Relaxed structures: P63/mmc Be(0001) on P4/nmm SnO(001)

10 cells of Be(0001) on 3 of SnO(001), with [1-100] along [100]; the film is strained by +0.8% and −3.0% in the plane and +0.1% along its normal. The learned potential PET-MAD placed the film on the substrate, for up to three pairs of terminations. DFT then relaxed up to 6 Å on each side of the interface, with the rest of the substrate held and the rest of the film rigid, and the same atoms of each slab alone.

The interface (Be60O30Sn30), relaxed in r2SCAN+rVV10:
120
Lattice="3.7972 0 0 0 11.3917 0 0 0 46.08" pbc="T T F"
Sn 3.792 1.901 6.639
Sn 3.792 5.698 6.639
Sn 3.792 9.496 6.639
O 3.792 0.003 7.801
O 1.893 1.902 7.801
O 3.792 3.801 7.801
O 1.893 5.699 7.801
O 3.792 7.598 7.801
O 1.893 9.496 7.801
Sn 1.894 0.003 8.953
Sn 1.894 3.8 8.953
Sn 1.894 7.598 8.953
Sn 0 1.899 11.545
Sn 0 5.696 11.545
Sn 0 9.493 11.545
O 0 0 12.696
O 1.899 1.899 12.696
O 0 3.797 12.696
O 1.899 5.696 12.696
O 0 7.594 12.696
O 1.899 9.493 12.696
Sn 1.899 0 13.848
Sn 1.899 3.797 13.848
Sn 1.899 7.594 13.848
Sn 0 1.899 16.315
Sn 0 5.696 16.315
Sn 0 9.493 16.315
O 0 0 17.467
O 1.899 1.899 17.467
O 0 3.797 17.467
O 1.899 5.696 17.467
O 0 7.594 17.467
O 1.899 9.493 17.467
Sn 1.899 0 18.619
Sn 1.899 3.797 18.619
Sn 1.899 7.594 18.619
Sn 0 1.899 21.086
Sn 0 5.696 21.086
Sn 0 9.493 21.086
O 0 0 22.238
O 1.899 1.899 22.238
O 0 3.797 22.238
O 1.899 5.696 22.238
O 0 7.594 22.238
O 1.899 9.493 22.238
Sn 1.899 0 23.389
Sn 1.899 3.797 23.389
Sn 1.899 7.594 23.389
Sn 0.007 1.894 25.855
Sn 0.004 5.694 25.86
Sn 0.01 9.491 25.852
O 1.907 1.89 27.02
O 3.795 3.792 27.004
O 1.902 5.695 27.028
O 0.006 7.596 27.005
O 1.911 9.491 27.015
O 0.016 11.387 27.004
Sn 1.913 3.79 28.134
Sn 1.908 7.597 28.134
Sn 1.903 11.385 28.132
Be 2.885 0.176 30.439
Be 0.924 1.331 30.448
Be 0.925 3.577 30.424
Be 2.882 6.983 30.447
Be 0.926 8.164 30.43
Be 0.925 10.395 30.44
Be 2.872 2.428 30.456
Be 2.878 4.751 30.455
Be 0.923 5.857 30.453
Be 2.87 9.291 30.454
Be 1.548 0.17 32.209
Be 1.555 2.445 32.238
Be 1.553 4.729 32.226
Be 1.55 7.001 32.217
Be 1.556 9.284 32.245
Be 3.456 1.317 32.282
Be 3.445 3.583 32.251
Be 3.458 5.862 32.292
Be 3.448 8.151 32.256
Be 3.453 10.412 32.269
Be 2.851 0.168 34.03
Be 0.948 1.312 34.048
Be 0.944 3.586 34.026
Be 2.849 4.723 34.045
Be 2.85 7.006 34.037
Be 0.944 8.146 34.032
Be 0.946 10.418 34.041
Be 2.848 2.449 34.051
Be 0.949 5.864 34.053
Be 2.847 9.282 34.053
Be 1.545 0.169 35.84
Be 3.444 1.308 35.84
Be 1.545 2.448 35.84
Be 3.444 3.587 35.84
Be 1.545 4.726 35.84
Be 3.444 5.865 35.84
Be 1.545 7.004 35.84
Be 3.444 8.143 35.84
Be 1.545 9.283 35.84
Be 3.444 10.422 35.84
Be 2.848 0.169 37.626
Be 0.95 1.308 37.626
Be 2.848 2.447 37.626
Be 0.95 3.586 37.626
Be 2.848 4.726 37.626
Be 0.95 5.865 37.626
Be 2.848 7.004 37.626
Be 0.95 8.143 37.626
Be 2.848 9.282 37.626
Be 0.95 10.421 37.626
Be 1.548 0.166 39.46
Be 3.446 1.305 39.46
Be 1.548 2.445 39.46
Be 3.446 3.584 39.46
Be 1.548 4.723 39.46
Be 3.446 5.862 39.46
Be 1.548 7.001 39.46
Be 3.446 8.14 39.46
Be 1.548 9.28 39.46
Be 3.446 10.419 39.46

The strained slab of P63/mmc Be(0001) alone (Be60), relaxed in r2SCAN+rVV10:
60
Lattice="3.7972 0 0 0 11.3917 0 0 0 22.4" pbc="T T F"
Be 2.884 0.166 6.657
Be 0.986 1.305 6.657
Be 2.884 2.444 6.657
Be 0.986 3.583 6.657
Be 2.884 4.722 6.657
Be 0.986 5.862 6.657
Be 2.884 7.001 6.657
Be 0.986 8.14 6.657
Be 2.884 9.279 6.657
Be 0.986 10.418 6.657
Be 1.551 0.166 8.479
Be 3.45 1.305 8.479
Be 1.551 2.444 8.479
Be 3.45 3.583 8.479
Be 1.551 4.723 8.479
Be 3.45 5.862 8.479
Be 1.551 7.001 8.479
Be 3.45 8.14 8.479
Be 1.551 9.279 8.479
Be 3.45 10.418 8.479
Be 2.854 0.166 10.285
Be 0.956 1.305 10.285
Be 2.854 2.444 10.285
Be 0.956 3.583 10.285
Be 2.854 4.723 10.285
Be 0.956 5.862 10.285
Be 2.854 7.001 10.285
Be 0.956 8.14 10.285
Be 2.854 9.279 10.285
Be 0.956 10.418 10.285
Be 1.551 0.166 12.089
Be 3.449 1.305 12.089
Be 1.551 2.445 12.089
Be 3.449 3.584 12.089
Be 1.551 4.723 12.089
Be 3.449 5.862 12.089
Be 1.551 7.001 12.089
Be 3.449 8.14 12.089
Be 1.551 9.28 12.089
Be 3.449 10.419 12.089
Be 2.854 0.166 13.875
Be 0.955 1.305 13.875
Be 2.854 2.444 13.875
Be 0.955 3.583 13.875
Be 2.854 4.722 13.875
Be 0.955 5.862 13.875
Be 2.854 7.001 13.875
Be 0.955 8.14 13.875
Be 2.854 9.279 13.875
Be 0.955 10.418 13.875
Be 1.553 0.163 15.708
Be 3.452 1.302 15.708
Be 1.553 2.442 15.708
Be 3.452 3.581 15.708
Be 1.553 4.72 15.708
Be 3.452 5.859 15.708
Be 1.553 6.998 15.708
Be 3.452 8.137 15.708
Be 1.553 9.276 15.708
Be 3.452 10.416 15.708
